Relaxed surfaces of SrPt3Cu2 (P6/mmm)

Miller indices refer to the conventional cell with roughly a = 5.4 Å, c = 4.1 Å. A slab's termination, or an adsorbate's site, needn't be the most stable one. Unless it was free, the lattice is the bulk crystal's, which may come from another functional.

A (21-31) slab (14 Cu, 21 Pt and 7 Sr atoms), relaxed in PBEsol with the first 14 atoms held:
42
Lattice="6.7562 0 0 2.7945 9.3745 0 0 0 26.1839" pbc="T T F"
Cu 7.082 3.462 11.474
Pt 4.775 2.37 11.744
Cu 2.469 1.278 12.014
Pt 2.632 3.781 12.553
Pt 4.029 8.469 12.553
Sr 7.407 8.469 12.553
Cu 2.795 6.285 13.092
Pt 7.244 5.193 13.362
Cu 4.938 4.101 13.631
Pt 3.704 1.917 14.17
Sr 7.082 1.917 14.17
Pt 5.101 6.604 14.17
Cu 5.264 9.108 14.71
Pt 2.957 8.016 14.979
Pt 3.252 0.013 7.785
Pt 4.702 4.662 7.933
Sr 9.513 9.335 7.865
Cu 5.007 7.104 8.224
Pt 2.676 6.076 8.606
Cu 7.032 5.09 8.702
Sr 2.508 2.876 9.293
Pt 5.849 2.873 9.338
Pt 7.286 7.548 9.294
Cu 4.586 0.674 9.859
Pt 5.098 8.888 10.16
Cu 2.785 7.816 10.45
Pt 6.924 0.965 10.893
Pt 8.278 5.644 10.944
Sr 4.945 5.649 10.952
Cu 7.398 6.905 15.257
Sr 2.821 4.747 15.657
Pt 4.71 0.016 15.837
Pt 6.17 4.726 15.75
Pt 2.517 1.489 16.53
Cu 4.886 2.435 16.566
Cu 0.196 0.473 16.887
Pt 8.681 7.507 17.345
Pt 7.277 2.926 17.358
Sr 5.212 7.526 17.358
Cu 7.64 5.335 17.909
Cu 2.888 3.429 18.143
Pt 5.184 4.408 18.125
